Relaxed surfaces of Sc2FeAlO6 (P31m)

Miller indices refer to the conventional cell with roughly a = 5.6 Å, c = 11.8 Å. A slab's termination, or an adsorbate's site, needn't be the most stable one. Unless it was free, the lattice is the bulk crystal's, which may come from another functional.

A (0001) slab (6 Al, 6 Fe, 36 O and 12 Sc atoms, net moment 2 μB), relaxed in r2SCAN+U with the first 24 atoms held:
60
Lattice="5.6821 0 0 0 9.8371 0 0 0 24.624" pbc="T T F"
O 0.002 0 10.979
O 2.843 4.919 10.979
Al 3.788 0 11.221
Al 0.951 1.641 11.221
Al 3.792 3.277 11.221
Al 0.947 4.919 11.221
Al 3.792 6.56 11.221
Al 0.951 8.196 11.221
O 2.843 1.64 11.401
O 0.002 3.279 11.401
O 0.002 6.558 11.401
O 2.843 8.198 11.401
O 3.943 0 13.046
O 0.873 1.507 13.046
O 3.715 3.411 13.046
O 1.102 4.919 13.046
O 3.715 6.426 13.046
O 0.873 8.33 13.046
Sc 2.844 1.64 13.832
Sc 0.003 3.279 13.832
Sc 0.003 6.558 13.832
Sc 2.844 8.197 13.832
Sc 0.003 0 14.299
Sc 2.844 4.919 14.299
O 1.888 0 7.522
O 4.825 1.573 7.495
O 1.984 3.346 7.496
O 4.729 4.919 7.523
O 1.984 6.491 7.496
O 4.825 8.264 7.495
Sc 2.952 1.751 8.242
Sc 0.111 3.167 8.242
Sc 0.111 6.67 8.242
Sc 2.952 8.086 8.242
Sc 5.607 0 8.512
Sc 2.766 4.919 8.513
O 3.633 0 9.431
O 1.067 1.734 9.448
O 3.908 3.183 9.448
O 0.792 4.919 9.431
O 3.908 6.654 9.448
O 1.067 8.103 9.448
O 1.982 0 15.041
O 4.833 4.919 15.033
O 4.682 1.723 15.084
O 1.855 3.189 15.098
O 1.855 6.648 15.098
O 4.682 8.114 15.084
Fe 1.991 0 16.964
Fe 4.712 1.672 16.969
Fe 1.872 3.243 16.99
Fe 4.813 4.919 17.028
Fe 1.872 6.595 16.99
Fe 4.712 8.165 16.969
O 5.623 0 17.214
O 2.766 4.919 17.291
O 2.913 1.742 17.508
O 0.054 3.185 17.472
O 0.054 6.652 17.472
O 2.913 8.095 17.508

A (11-22) slab (18 Al, 18 Fe, 108 O and 36 Sc atoms), relaxed in r2SCAN+U with the first 81 atoms held:
180
Lattice="9.8371 0 0 0 12.8108 0 0 0 30.1912" pbc="T T F"
Fe 1.643 12.373 11.722
Fe 4.919 12.372 11.729
Fe 8.194 12.373 11.722
O 1.766 3.974 11.76
O 8.072 3.974 11.76
O 3.28 0.196 12.497
O 6.558 0.196 12.497
O 1.64 6.569 12.507
O 8.198 6.569 12.507
O 1.77 10.597 12.542
O 8.067 10.597 12.542
O 3.411 8.431 12.557
O 6.426 8.431 12.557
O 4.919 6.192 12.693
O 4.919 10.697 12.745
O 0 12.533 12.731
O 0 8.532 12.762
O 0 2.546 13.285
Al 0 6.828 13.433
Al 3.277 6.829 13.436
Al 6.56 6.829 13.436
O 3.401 2.642 13.474
O 6.436 2.642 13.474
Sc 4.919 4.131 13.716
Sc 0 10.428 13.767
Sc 1.639 3.745 13.907
Sc 8.198 3.745 13.907
Sc 3.279 10.009 13.975
Sc 6.558 10.009 13.975
O 0 5.138 14.11
Fe 0 0.822 14.275
Fe 3.276 0.823 14.268
Fe 6.562 0.823 14.268
O 3.153 5.235 14.306
O 6.684 5.235 14.306
O 1.639 1.457 15.043
O 8.198 1.457 15.043
O 3.279 7.83 15.053
O 6.558 7.83 15.053
O 1.507 9.691 15.103
O 8.33 9.691 15.103
O 3.148 11.858 15.088
O 6.689 11.858 15.088
O 0 7.452 15.24
O 4.919 0.982 15.277
O 4.919 9.793 15.308
O 0 11.958 15.291
O 4.919 3.807 15.831
O 1.518 3.902 16.02
O 8.319 3.902 16.02
Al 1.641 8.09 15.982
Al 4.919 8.088 15.979
Al 8.196 8.09 15.982
Sc 0 5.391 16.262
Sc 4.919 11.689 16.313
Sc 3.279 5.005 16.453
Sc 6.558 5.005 16.453
Sc 1.64 11.27 16.521
Sc 8.197 11.27 16.521
O 4.919 6.398 16.656
Fe 1.643 2.083 16.814
Fe 4.919 2.083 16.821
Fe 8.194 2.083 16.814
O 1.766 6.496 16.852
O 8.072 6.496 16.852
O 1.77 0.308 17.634
O 8.067 0.308 17.634
O 3.28 2.718 17.589
O 6.558 2.718 17.589
O 1.64 9.091 17.599
O 8.198 9.091 17.599
O 3.411 10.952 17.649
O 6.426 10.952 17.649
O 4.919 0.407 17.837
O 0 2.243 17.823
O 4.919 8.713 17.786
O 0 11.054 17.854
O 0 5.068 18.377
Al 0 9.349 18.525
Al 3.277 9.35 18.528
Al 6.56 9.35 18.528
O 4.925 7.88 7.853
O 4.921 4.49 8.035
O 1.651 4.622 8.012
O 8.19 4.625 8.006
O 0.007 0.103 8.066
O 1.454 9.894 8.123
O 8.467 9.887 8.072
O 3.24 12.727 8.169
O 6.584 12.668 8.231
Al 0 4.266 8.515
Al 3.277 4.196 8.573
Al 6.567 4.19 8.567
Sc 0.027 8.427 8.845
Fe 0.059 11.142 8.757
Sc 4.91 0.799 8.872
Sc 8.222 1.045 8.921
Sc 1.622 1.063 8.911
Fe 7.036 10.911 8.876
O 9.835 2.559 9.043
Sc 3.435 7.558 9.028
Sc 6.407 7.557 9.027
Fe 2.952 10.973 8.964
O 6.633 2.496 9.135
O 3.211 2.509 9.154
O 1.471 7.279 9.903
O 8.367 7.294 9.904
O 8.322 11.841 9.943
O 1.564 11.864 9.942
O 3.289 5.412 10.037
O 6.556 5.406 10.033
O 3.234 9.343 10.029
O 6.596 9.396 9.998
O 4.761 11.53 10.041
O 0 5.019 10.238
O 4.93 7.323 10.372
O 0.006 9.569 10.382
O 4.926 1.297 10.828
Al 1.628 5.62 10.854
Al 4.923 5.565 10.924
Al 8.211 5.624 10.854
O 1.515 1.399 10.963
O 8.321 1.394 10.962
Sc 0.001 2.885 11.193
Sc 4.913 9.288 11.242
Sc 3.273 2.482 11.363
Sc 6.567 2.486 11.362
Sc 1.645 8.775 11.463
Sc 8.201 8.779 11.463
O 4.921 3.871 11.557
O 3.365 5.153 18.605
O 6.354 5.155 18.615
Sc 9.828 0.142 18.812
Sc 4.898 6.668 18.811
Sc 1.613 6.298 18.975
Sc 3.3 12.532 18.985
Sc 8.18 6.162 19.082
Sc 6.596 12.536 19.097
O 9.834 7.666 19.24
O 3.062 7.724 19.274
Fe 6.505 3.275 19.428
Fe 9.821 3.322 19.442
Fe 3.253 3.387 19.408
O 6.683 7.723 19.485
O 3.12 1.56 20.028
O 6.551 10.341 20.043
O 8.391 12.216 20.049
O 8.143 4.039 20.069
O 3.608 10.011 20.121
O 1.7 12.047 20.157
O 6.655 1.527 20.304
O 1.604 4.043 20.334
O 9.571 10.002 20.28
O 0.097 1.632 20.401
O 4.836 12.271 20.497
O 4.866 3.534 20.59
O 4.663 6.62 20.981
Al 5.055 10.556 20.996
Al 7.954 10.683 21.163
Sc 4.686 1.34 21.33
O 8.522 6.358 21.252
O 1.611 6.718 21.303
Sc 9.743 8.091 21.292
Sc 3.248 8.28 21.286
Al 0.969 10.896 21.293
Sc 1.678 0.833 21.545
Sc 6.567 7.589 21.612
Sc 8.297 0.719 21.695
Fe 1.769 5.019 21.917
Fe 4.807 4.988 21.889
O 8.003 8.994 21.946
O 1.572 9.346 21.904
Fe 7.996 4.498 21.972
O 5.049 9.081 21.996
O 7.232 11.938 22.21
O 0.32 12.266 22.242
O 8.33 2.818 22.506
O 3.304 1.062 22.587
O 6.456 5.49 22.559
O 3.233 4.658 22.849
